Relaxed structures from a DFT study of an O vacancy near the interface of amorphous Al2O3 on amorphous InGaZn4O7

They can include metastable forms and reference structures, such as a clean host or a free molecule. Learned potentials proposed many of the starting structures, and made any amorphous part.

A periodic cell (Al52Ga11In11O154Zn44, charge +2), relaxed in r2SCAN:
272
Lattice="11 0 0 0 11 0 0 0 25.5228" pbc="T T T"
O 2.157 0.356 0.034
Al 3.598 1.392 0.097
Zn 3.59 4.443 0.06
O 5.56 3.984 0.166
O 8.538 7.748 0.159
Zn 0.548 1.367 0.282
Al 10.65 4.582 0.375
Zn 2.195 6.998 0.428
Zn 5.074 8.639 0.41
Zn 10.481 7.886 0.515
Ga 6.641 0.506 0.553
O 6.984 9.732 0.586
In 7.511 5.796 0.665
O 3.194 8.858 0.809
O 2.984 5.62 1.449
O 5.991 7.199 1.418
Zn 8.624 2.286 1.506
O 3.963 1.901 1.741
O 10.423 1.552 1.887
O 6.868 1.368 2.149
O 7.761 3.966 2.085
O 0.876 7.591 2.099
In 7.743 8.434 2.131
O 10.844 4.463 2.158
In 5.705 3.205 2.302
Zn 4.456 6.519 2.402
O 8.671 6.574 2.529
Zn 1.356 5.676 2.607
Zn 2.369 8.896 2.679
Zn 10.743 10.872 2.826
O 9.552 9.341 2.95
O 1.688 10.68 3.044
Ga 3.06 0.953 3.085
Zn 0.345 2.769 3.208
O 4.877 4.881 3.336
In 8.957 4.819 3.643
Zn 10.509 7.687 3.559
O 3.807 7.905 3.637
O 6.964 9.575 3.656
O 2.169 2.426 3.837
O 4.422 10.97 3.82
Zn 6.324 0.612 3.871
O 5.48 2.507 4.406
O 1.967 5.451 4.458
Zn 5.272 8.959 4.453
Ga 8.662 10.002 4.607
O 10.21 3.36 4.731
In 3.446 3.835 4.693
O 10.301 0.143 4.805
Zn 5.755 5.759 4.842
O 0.96 8.367 4.847
O 9.979 6.299 5.022
Zn 2.632 7.277 5.093
O 7.582 5.017 5.279
Zn 1.035 10.309 5.266
O 7.686 0.428 5.354
O 6.38 7.392 5.566
Zn 4.343 0.554 5.69
In 0.397 4.814 5.761
O 8.952 8.63 5.803
Zn 9.457 1.567 5.903
Ga 8.153 6.856 5.91
O 4.675 4.668 6.106
O 2.493 0.253 6.172
In 6.481 3.245 6.18
O 5.061 9.76 6.222
In 10.786 7.937 6.605
O 1.883 3.575 6.656
O 3.307 7.703 6.839
Zn 6.67 10.787 6.908
O 5.448 1.457 7.045
Zn 1.556 1.656 6.983
O 8.239 2.465 7.129
Zn 5.397 8.138 7.238
O 0.62 6.156 7.43
O 0.834 9.504 7.42
Zn 2.916 9.598 7.366
O 10.758 1.476 7.579
O 8.789 6.868 7.723
Zn 4.721 5.113 7.982
O 6.282 4.02 8.217
Zn 2.389 6.787 8.228
O 6.802 9.597 8.417
Zn 9.749 2.861 8.507
Ga 2.027 3.819 8.513
O 5.639 6.747 8.531
Zn 4.274 1.165 8.555
Zn 0.11 10.832 8.609
Zn 7.034 2.319 8.759
Zn 7.341 5.604 8.83
O 2.632 2.122 8.926
Zn 10.286 5.707 8.93
O 3.897 10.284 8.923
O 3.16 5.106 9.143
In 8.39 8.48 9.129
O 8.837 4.453 9.315
O 0.444 3.993 9.394
O 9.581 10.105 9.672
O 5.736 1.356 9.91
O 2.404 7.702 9.867
O 8.622 2.014 10.047
Zn 5.734 10.201 10.048
O 10.463 7.133 10.241
O 1.212 10.951 10.242
O 7.567 7.051 10.402
Zn 5.569 7.275 10.381
In 2.888 9.589 10.673
Ga 8.604 0.337 10.765
In 2.198 1.671 10.977
Ga 1.104 7.243 11.044
Ga 8.489 3.651 11.061
Zn 3.513 5.102 11.166
O 4.803 8.825 11.246
O 6.666 3.843 11.317
Zn 0.485 4.357 11.338
O 7.221 10.335 11.319
Ga 5.485 2.41 11.368
Zn 10.847 9.979 11.372
O 3.804 3.183 11.631
Zn 9.02 6.914 11.695
O 3.507 0.287 11.832
O 9.687 4.883 11.794
O 4.972 6.114 11.924
O 1.742 5.751 12.039
O 1.205 8.787 12.045
O 9.775 0.354 12.188
O 0.774 2.625 12.156
Zn 6.5 5.247 12.693
O 9.384 8.568 12.717
O 8.512 2.632 12.893
Zn 4.746 7.811 12.949
Zn 7.815 9.636 12.995
O 5.703 1.529 13.096
Ga 10.224 1.927 13.084
Al 4.158 0.514 13.426
O 8.062 6.145 13.479
Zn 9.736 5.207 13.725
Zn 0.028 8.563 13.677
Zn 4.259 3.299 13.806
O 3.034 7.517 13.87
Al 2.025 6.062 13.962
Ga 7.126 2.381 14.065
O 6.336 8.275 14.111
Zn 1.594 2.661 14.166
O 2.741 4.445 14.248
O 0.253 6.637 14.236
O 3.25 1.675 14.294
O 6.153 4.003 14.258
O 4.244 9.958 14.346
O 0.217 1.222 14.406
O 10.622 3.712 14.402
O 7.247 10.55 14.65
Al 7.653 7.255 14.775
O 1.237 9.595 14.841
Al 2.86 8.906 14.922
Al 5.808 9.669 15.216
Al 0.394 10.985 15.551
O 7.783 1.878 15.76
O 8.922 7.874 15.82
Al 8.174 0.186 15.959
Al 5.879 4.686 15.951
O 4.409 5.726 16.047
O 1.894 6.029 16.024
O 6.84 6.266 15.969
Al 0.25 6.657 16.047
O 9.746 10.432 16.002
Al 10.808 3.735 16.119
Al 3.017 4.452 16.137
O 4.578 3.27 16.152
O 1.554 3.251 16.293
O 5.316 0.21 16.474
O 10.146 5.394 16.587
O 3.138 8.417 16.589
O 6.218 8.856 16.855
O 0.964 0.565 17.025
O 7.336 4.124 17.021
Al 9.685 8.935 16.953
Al 4.808 1.808 17.052
O 0.265 8.135 17.052
O 9.808 2.911 17.253
Al 3.472 6.569 17.361
Al 6.452 7.183 17.426
Al 7.919 2.493 17.53
Al 8.621 5.247 17.541
Al 1.691 1.984 17.558
O 7.697 0.002 17.712
Al 1.834 8.613 17.794
Al 6.041 10.338 17.814
O 3.134 4.781 17.939
O 3.357 1.418 18.02
O 6.092 2.239 18.262
O 7.766 6.553 18.405
O 5.018 6.893 18.409
O 2.38 7.207 18.64
O 9.434 9.437 18.659
O 1.985 9.988 18.816
O 1.103 2.951 18.907
O 8.773 1.877 19.085
Al 10.194 3.056 19.108
O 9.147 4.558 19.141
Al 3.263 0.095 19.19
O 4.878 10.165 19.181
Al 8.94 0.13 19.273
Al 2.472 4.227 19.439
Al 5.631 3.197 19.693
O 6.345 4.835 20.01
Al 5.135 6.164 20.025
O 3.867 3.202 20.089
O 1.111 5.283 20.085
Al 8.115 5.623 20.131
Al 9.935 8.502 20.053
O 0.637 8.332 20.193
O 10.65 0.231 20.293
Al 1.953 6.961 20.347
O 9.124 7.066 20.421
Al 1.142 10.058 20.486
O 3.554 5.721 20.632
Al 4.758 8.952 20.616
O 7.729 10.807 20.604
O 2.491 0.311 20.777
O 10.544 3.01 20.928
O 5.753 7.519 21.018
O 3.111 8.505 21.029
O 5.795 2.136 21.093
Al 6.288 0.516 21.308
Al 0.581 4.331 21.442
Al 10.756 1.427 21.68
O 9.525 9.184 21.651
O 5.21 10.2 21.727
Al 4.09 2.721 21.848
O 8.355 5.557 22.014
O 2.226 3.751 22.06
O 1.794 6.649 22.16
Al 8.977 7.317 22.185
Al 8.49 10.483 22.269
O 0.926 10.059 22.396
Al 3.281 5.399 22.51
Al 2.335 0.331 22.585
O 9.259 1.144 22.556
O 3.901 1.224 22.807
O 4.695 4.145 22.795
Al 2.872 8.112 22.787
O 1.077 1.634 22.916
O 6.877 0.424 23.02
O 10.786 4.791 22.966
O 7.587 8.018 22.971
O 4.189 6.922 23.086
Al 5.927 7.341 23.064
Al 8.951 4.61 23.347
O 10.394 7.471 23.275
O 7.554 3.398 23.401
Al 10.625 9.277 23.443
O 3.204 9.888 23.544
Al 4.952 10.601 23.493
Al 7.981 1.711 23.639
Al 0.792 6.349 23.688
Al 1.645 3.29 23.817
O 8.97 9.952 23.925
Al 6.03 4.277 23.969
O 2.276 5.119 24.088
O 6.498 5.955 24.138
O 5.711 8.941 24.097
O 1.893 7.883 24.263
Al 7.691 8.9 24.579
O 3.021 2.784 24.807
O 5.037 0.469 25.119
O 0.372 3.167 25.118
O 9.05 4.752 25.126
O 0.271 9.533 25.148
Al 2.087 9.6 25.086
O 8.045 1.468 25.34
O 0.315 6.142 25.445

A periodic cell (Al52Ga11In11O154Zn44), relaxed in r2SCAN:
272
Lattice="11 0 0 0 11 0 0 0 25.5228" pbc="T T T"
O 2.159 0.326 0.003
Zn 3.546 4.4 0.05
Al 3.602 1.358 0.059
Zn 0.537 1.338 0.207
O 5.501 3.896 0.174
O 8.542 7.762 0.168
Al 10.663 4.587 0.35
Zn 2.227 6.974 0.384
Zn 10.498 7.914 0.43
Zn 5.073 8.657 0.372
Ga 6.64 0.515 0.496
O 6.985 9.74 0.574
In 7.544 5.825 0.663
O 3.192 8.848 0.792
Zn 8.612 2.313 1.448
O 2.979 5.607 1.446
O 5.997 7.208 1.426
O 3.934 1.884 1.717
O 10.42 1.564 1.849
O 6.858 1.371 2.118
O 7.748 3.994 2.074
O 10.839 4.479 2.142
O 0.863 7.606 2.09
In 7.737 8.463 2.115
In 5.688 3.199 2.277
Zn 4.453 6.525 2.383
Zn 1.343 5.704 2.589
O 8.689 6.614 2.571
Zn 2.354 8.899 2.633
Zn 10.719 10.901 2.809
O 9.533 9.373 2.957
Ga 3.043 0.957 3.065
O 1.669 10.68 3.055
Zn 0.332 2.785 3.173
O 4.864 4.884 3.329
Zn 10.473 7.686 3.525
In 8.942 4.828 3.642
O 3.79 7.912 3.626
O 6.946 9.585 3.658
Zn 6.311 0.621 3.844
O 2.154 2.435 3.823
O 4.402 10.984 3.823
O 5.478 2.514 4.393
Zn 5.255 8.963 4.445
O 1.948 5.464 4.451
Ga 8.646 10.018 4.607
O 10.2 3.373 4.713
In 3.428 3.847 4.676
O 10.286 0.165 4.803
Zn 5.739 5.759 4.836
O 0.924 8.376 4.844
O 9.955 6.309 5.046
Zn 2.606 7.3 5.081
Zn 1.031 10.323 5.22
O 7.564 5.02 5.279
O 7.668 0.445 5.352
O 6.357 7.391 5.574
Zn 4.317 0.549 5.695
In 0.38 4.826 5.758
O 8.923 8.647 5.809
Zn 9.444 1.579 5.913
Ga 8.132 6.866 5.918
O 4.653 4.668 6.104
O 2.462 0.254 6.174
In 6.462 3.246 6.179
O 5.059 9.767 6.213
In 10.761 7.952 6.6
O 1.849 3.586 6.661
O 3.278 7.723 6.834
Zn 6.654 10.799 6.908
O 5.419 1.466 7.045
Zn 1.541 1.658 7.013
O 8.22 2.479 7.139
Zn 5.372 8.155 7.246
O 0.593 6.17 7.433
O 0.801 9.508 7.444
Zn 2.864 9.608 7.388
O 10.73 1.49 7.592
O 8.752 6.888 7.738
Zn 4.699 5.124 7.985
O 6.267 4.041 8.214
Zn 2.365 6.798 8.228
O 6.776 9.614 8.425
Zn 9.728 2.875 8.536
Ga 2.001 3.836 8.522
O 5.616 6.762 8.541
Zn 4.257 1.185 8.575
Zn 0.08 10.844 8.627
Zn 7.013 2.345 8.778
Zn 7.322 5.626 8.846
O 2.587 2.12 8.893
Zn 10.266 5.727 8.942
O 3.874 10.3 8.921
O 3.136 5.125 9.135
In 8.366 8.507 9.157
O 8.814 4.474 9.342
O 0.419 4.01 9.412
O 9.546 10.139 9.682
O 5.713 1.393 9.931
O 2.385 7.723 9.861
O 8.583 2.043 10.064
Zn 5.715 10.228 10.068
O 10.453 7.148 10.249
O 1.186 10.969 10.252
O 7.549 7.074 10.429
Zn 5.543 7.28 10.398
In 2.865 9.609 10.683
Ga 8.585 0.371 10.805
In 2.164 1.698 10.978
Ga 8.447 3.681 11.098
Ga 1.096 7.261 11.055
Zn 3.482 5.112 11.216
O 4.785 8.843 11.249
O 6.625 3.902 11.347
O 7.208 10.343 11.329
Ga 5.429 2.475 11.38
Zn 0.433 4.399 11.37
Zn 10.807 9.982 11.402
O 3.728 3.19 11.526
Zn 9.004 6.939 11.734
O 3.501 0.314 11.814
O 9.63 4.937 11.838
O 4.956 6.136 11.941
O 1.719 5.769 12.049
O 1.213 8.81 12.041
O 9.789 0.417 12.183
O 0.742 2.663 12.157
O 9.425 8.637 12.646
Zn 6.488 5.305 12.764
O 8.48 2.65 12.877
Zn 4.745 7.837 12.973
Zn 7.771 9.573 13.004
O 5.655 1.621 13.118
Ga 10.205 1.978 13.121
Al 4.139 0.53 13.413
O 8.025 6.215 13.608
Zn 0.037 8.58 13.688
Zn 9.692 5.265 13.792
O 3.027 7.519 13.88
Zn 4.314 3.267 14.036
Al 2.012 6.064 14.025
Ga 7.124 2.432 14.094
O 6.362 8.303 14.094
Zn 1.585 2.684 14.159
O 2.732 4.424 14.237
O 0.231 6.667 14.23
O 3.213 1.658 14.295
O 6.186 4.073 14.328
O 4.249 9.973 14.323
O 0.223 1.237 14.407
O 10.561 3.723 14.403
O 7.234 10.625 14.589
O 1.265 9.618 14.828
Al 2.879 8.909 14.941
Al 7.597 7.296 14.962
Al 5.816 9.736 15.218
Al 0.399 10.992 15.55
O 7.808 1.896 15.742
O 9.059 7.82 15.842
Al 8.169 0.193 15.938
O 9.742 10.415 15.938
O 4.355 5.693 16.021
O 1.824 6 15.995
Al 10.776 3.761 16.127
Al 5.894 4.763 16.053
Al 0.186 6.707 16.059
O 4.592 3.243 16.155
Al 2.969 4.429 16.155
O 6.843 6.355 16.23
O 1.512 3.233 16.28
O 5.328 0.156 16.536
O 10.1 5.409 16.59
O 3.197 8.407 16.591
O 6.384 8.886 16.684
O 7.37 4.134 17.009
Al 9.743 8.967 16.966
O 0.933 0.518 17.06
Al 4.827 1.775 17.092
O 0.343 8.195 17.066
O 9.845 2.853 17.245
Al 3.5 6.499 17.408
Al 7.959 2.508 17.524
Al 8.529 5.367 17.535
Al 1.644 1.97 17.566
O 7.755 0.031 17.685
Al 6.418 7.449 17.777
Al 1.934 8.665 17.833
O 3.074 4.73 17.942
Al 6.11 10.243 17.907
O 3.318 1.506 17.98
O 6.149 2.275 18.223
O 5.015 6.594 18.447
O 7.771 6.611 18.572
O 2.411 7.202 18.632
O 9.462 9.431 18.662
O 1.091 2.938 18.933
O 2.236 10.038 18.851
O 8.77 1.906 19.102
Al 10.189 3.073 19.107
O 9.162 4.58 19.09
O 5.924 8.91 19.075
Al 8.938 0.146 19.251
Al 3.436 0.286 19.296
Al 2.497 4.192 19.497
Al 5.728 3.1 19.716
O 6.44 4.694 20.047
O 3.939 3.127 20.114
O 1.115 5.301 20.072
Al 5.176 5.936 20.083
O 0.715 8.424 20.149
Al 9.988 8.512 20.066
Al 8.181 5.626 20.154
O 10.659 0.261 20.251
Al 2.001 6.97 20.34
Al 1.179 10.161 20.412
O 9.339 6.991 20.469
O 7.707 10.821 20.537
Al 6.002 0.32 20.632
O 3.553 5.59 20.64
Al 5.005 8.652 20.578
O 2.44 0.428 20.798
O 10.513 3.032 20.946
O 3.289 8.345 20.994
O 5.891 2.022 21.117
O 5.841 7.177 21.179
Al 0.544 4.371 21.428
O 9.473 9.201 21.631
O 5.295 10.028 21.625
Al 10.724 1.427 21.675
Al 4.262 2.612 21.842
O 2.158 3.773 22.048
O 8.345 5.554 22.024
O 1.814 6.646 22.148
Al 9.011 7.309 22.19
Al 8.34 10.494 22.227
O 0.921 10.086 22.358
O 9.204 1.127 22.513
Al 3.264 5.33 22.51
Al 2.334 0.322 22.587
O 3.945 1.155 22.793
O 4.702 4.071 22.81
Al 2.96 8.07 22.765
O 1.048 1.621 22.944
O 10.758 4.825 22.967
O 7.613 7.941 23.009
O 6.839 0.296 23.108
Al 5.957 7.222 23.089
O 4.197 6.82 23.158
Al 8.928 4.588 23.345
O 10.422 7.509 23.273
O 7.534 3.374 23.402
Al 10.595 9.327 23.375
Al 5.075 10.607 23.373
O 3.241 9.853 23.489
Al 7.895 1.655 23.575
Al 0.799 6.364 23.664
Al 1.628 3.266 23.779
O 8.956 9.948 23.894
Al 6.021 4.213 24.004
O 2.26 5.093 24.096
O 5.728 8.87 24.083
O 6.52 5.877 24.207
O 1.927 7.867 24.24
Al 7.68 8.906 24.55
O 3.002 2.743 24.771
Al 2.109 9.578 25.019
O 5.026 0.42 25.104
O 0.373 3.166 25.111
O 9.053 4.742 25.129
O 0.285 9.546 25.091
O 8.036 1.494 25.303
O 0.321 6.154 25.432

A periodic cell (Al52Ga11In11O154Zn44, charge +1, net moment 1 μB), relaxed in r2SCAN:
272
Lattice="11 0 0 0 11 0 0 0 25.5228" pbc="T T T"
O 2.156 0.369 0.007
Al 3.599 1.402 0.09
Zn 3.598 4.453 0.06
O 5.564 3.993 0.152
O 8.539 7.753 0.153
Zn 0.551 1.38 0.29
Al 10.65 4.588 0.369
Zn 2.19 7.01 0.441
Zn 5.073 8.645 0.415
Zn 10.479 7.885 0.517
Ga 6.643 0.512 0.553
O 6.988 9.739 0.59
In 7.506 5.789 0.668
O 3.194 8.871 0.81
O 2.987 5.623 1.447
O 5.987 7.203 1.412
Zn 8.625 2.29 1.52
O 3.963 1.905 1.734
O 10.421 1.548 1.881
O 7.745 3.964 2.08
O 10.845 4.463 2.148
O 0.88 7.59 2.085
In 7.745 8.428 2.138
O 6.867 1.369 2.151
In 5.695 3.2 2.317
Zn 4.463 6.511 2.409
O 8.66 6.559 2.507
Zn 1.359 5.666 2.613
Zn 2.372 8.892 2.693
Zn 10.743 10.873 2.831
O 9.557 9.329 2.965
O 1.693 10.681 3.034
Ga 3.067 0.954 3.085
Zn 0.344 2.773 3.209
O 4.877 4.874 3.349
In 8.947 4.816 3.642
Zn 10.528 7.681 3.554
O 3.813 7.899 3.641
O 6.976 9.563 3.674
O 2.168 2.426 3.83
O 4.44 10.954 3.788
Zn 6.352 0.588 3.859
O 5.455 2.476 4.435
O 1.95 5.459 4.469
Zn 5.259 8.976 4.453
Ga 8.683 9.992 4.63
O 10.198 3.358 4.727
In 3.428 3.845 4.716
O 10.316 0.139 4.809
O 0.99 8.381 4.822
Zn 5.758 5.771 4.85
O 9.963 6.328 5.017
Zn 2.646 7.263 5.107
Zn 1.077 10.334 5.248
O 7.579 5.016 5.284
O 7.699 0.425 5.355
Zn 4.396 0.634 5.645
O 6.397 7.406 5.571
In 0.371 4.829 5.785
Zn 9.466 1.595 5.877
Ga 8.168 6.858 5.928
O 8.959 8.65 5.872
O 2.543 0.309 6.13
O 4.687 4.676 6.113
In 6.489 3.258 6.186
O 5.027 9.777 6.227
In 10.828 7.977 6.586
O 1.907 3.61 6.653
Zn 1.573 1.692 6.933
O 3.328 7.69 6.853
Zn 6.678 10.771 6.9
O 5.493 1.451 7.071
O 8.248 2.472 7.134
Zn 5.431 8.129 7.234
Zn 3.015 9.632 7.281
O 0.912 9.54 7.371
O 0.596 6.199 7.464
O 10.781 1.505 7.553
O 8.736 6.816 7.754
Zn 4.704 5.109 7.989
O 6.26 4 8.24
Zn 2.379 6.824 8.252
O 6.815 9.551 8.387
Zn 4.28 1.177 8.546
Zn 9.752 2.881 8.485
Ga 2.026 3.842 8.511
O 5.625 6.737 8.546
Zn 0.133 10.848 8.529
Zn 7.029 2.293 8.749
Zn 7.324 5.585 8.826
O 2.659 2.154 8.929
Zn 10.251 5.726 8.946
O 3.924 10.284 8.914
In 8.399 8.444 9.148
O 3.145 5.138 9.163
O 8.819 4.436 9.336
O 0.437 4.01 9.385
O 9.622 10.095 9.624
O 5.745 1.318 9.924
O 2.283 7.734 9.903
O 8.645 1.979 10.046
Zn 5.725 10.16 9.994
O 1.265 10.969 10.172
O 10.343 7.133 10.333
O 7.536 7.044 10.441
Zn 5.557 7.246 10.396
In 2.904 9.581 10.638
Ga 8.604 0.289 10.708
In 2.227 1.687 10.966
Ga 8.484 3.615 11.059
Ga 1.012 7.234 11.094
Zn 3.475 5.093 11.175
O 4.785 8.802 11.248
O 7.253 10.225 11.226
O 6.665 3.791 11.328
Zn 0.475 4.315 11.333
Zn 10.938 10.077 11.263
Ga 5.478 2.375 11.376
O 3.802 3.167 11.64
O 3.464 0.252 11.847
O 9.688 4.818 11.808
Zn 8.919 6.842 11.782
O 4.942 6.087 11.934
O 1.7 5.738 12.045
O 0.719 2.551 12.118
O 1.013 8.771 12.104
O 9.706 0.201 12.207
Zn 6.448 5.191 12.694
O 8.511 2.549 12.905
Ga 10.201 1.811 13.045
Zn 4.744 7.779 12.969
Zn 7.698 9.677 12.972
O 5.692 1.471 13.093
O 9.007 8.29 13.268
Al 4.125 0.501 13.434
O 8.02 5.965 13.499
Zn 9.719 5.105 13.739
Zn 10.87 8.552 13.709
Zn 4.237 3.289 13.828
O 2.998 7.52 13.84
Al 1.989 6.063 13.972
Ga 7.112 2.328 14.076
O 6.323 8.273 14.1
Zn 1.547 2.66 14.166
O 2.729 4.452 14.245
O 0.219 6.619 14.24
O 3.211 1.678 14.274
O 6.132 3.944 14.251
O 0.205 1.163 14.373
O 10.678 3.68 14.43
O 4.212 9.955 14.359
Al 7.83 7.336 14.629
O 7.213 10.569 14.667
O 1.183 9.556 14.849
Al 2.819 8.896 14.907
Al 5.786 9.644 15.204
Al 0.374 10.962 15.556
O 7.782 1.87 15.781
Al 5.915 4.735 15.903
O 6.9 6.311 15.885
O 8.99 7.779 15.94
Al 8.149 0.174 15.989
O 4.426 5.748 16.022
O 1.885 6.051 16.016
O 9.723 10.413 16.02
O 4.568 3.289 16.147
Al 10.835 3.743 16.146
Al 3.026 4.465 16.129
Al 0.22 6.683 16.05
O 1.576 3.253 16.304
O 5.299 0.236 16.487
O 10.177 5.379 16.611
O 3.142 8.428 16.575
O 6.203 8.874 16.838
O 0.97 0.57 17.007
O 7.354 4.156 16.982
Al 9.707 8.931 16.999
Al 4.812 1.839 17.061
O 0.291 8.146 17.093
O 9.829 2.888 17.251
Al 3.486 6.588 17.344
Al 6.471 7.192 17.351
Al 7.932 2.534 17.523
Al 8.613 5.309 17.498
Al 1.695 1.984 17.56
O 7.68 10.985 17.739
Al 1.859 8.63 17.799
Al 6.019 10.341 17.808
O 3.142 4.808 17.927
O 3.361 1.437 18.033
O 6.104 2.283 18.256
O 7.749 6.577 18.398
O 5.043 6.899 18.367
O 2.42 7.233 18.647
O 9.449 9.461 18.684
O 1.991 10.01 18.818
O 1.108 2.964 18.905
O 8.764 1.894 19.085
Al 10.19 3.074 19.098
O 9.137 4.576 19.104
Al 3.269 0.113 19.198
O 4.874 10.174 19.186
Al 8.928 0.146 19.278
Al 2.481 4.245 19.425
Al 5.638 3.219 19.693
O 6.351 4.854 20.004
Al 5.146 6.188 19.992
O 3.872 3.222 20.081
O 1.123 5.301 20.076
Al 8.117 5.643 20.104
Al 9.95 8.519 20.067
O 0.652 8.346 20.2
O 10.658 0.252 20.297
Al 1.973 6.977 20.346
O 9.128 7.085 20.412
Al 1.148 10.077 20.491
O 3.57 5.741 20.621
Al 4.764 8.968 20.618
O 7.735 10.822 20.617
O 2.497 0.326 20.783
O 10.54 3.032 20.919
O 5.76 7.536 21
O 3.118 8.523 21.033
O 5.793 2.147 21.086
Al 6.293 0.532 21.316
Al 0.59 4.346 21.431
Al 10.757 1.45 21.676
O 9.537 9.2 21.659
O 5.218 10.213 21.731
Al 4.085 2.735 21.841
O 2.235 3.763 22.048
O 8.366 5.566 21.998
O 1.806 6.659 22.155
Al 8.98 7.322 22.18
Al 8.496 10.497 22.277
O 0.932 10.072 22.401
Al 3.293 5.412 22.5
Al 2.336 0.345 22.593
O 9.266 1.159 22.561
O 3.904 1.237 22.805
O 4.7 4.156 22.783
Al 2.88 8.123 22.789
O 1.081 1.653 22.904
O 6.882 0.44 23.024
O 10.794 4.801 22.955
O 7.593 8.032 22.962
O 4.199 6.934 23.078
Al 5.935 7.35 23.059
Al 8.956 4.621 23.336
O 10.401 7.477 23.264
O 7.558 3.409 23.388
Al 10.627 9.283 23.443
O 3.212 9.895 23.542
Al 4.956 10.607 23.496
Al 7.986 1.726 23.645
Al 0.803 6.357 23.684
Al 1.651 3.305 23.812
O 8.972 9.962 23.929
Al 6.034 4.288 23.96
O 2.284 5.127 24.077
O 6.508 5.964 24.12
O 5.718 8.948 24.097
O 1.902 7.887 24.262
Al 7.693 8.907 24.582
O 3.027 2.796 24.799
O 5.039 0.476 25.116
O 0.377 3.177 25.108
O 9.053 4.759 25.113
O 0.273 9.532 25.145
Al 2.088 9.606 25.086
O 8.043 1.481 25.342
O 0.318 6.146 25.434
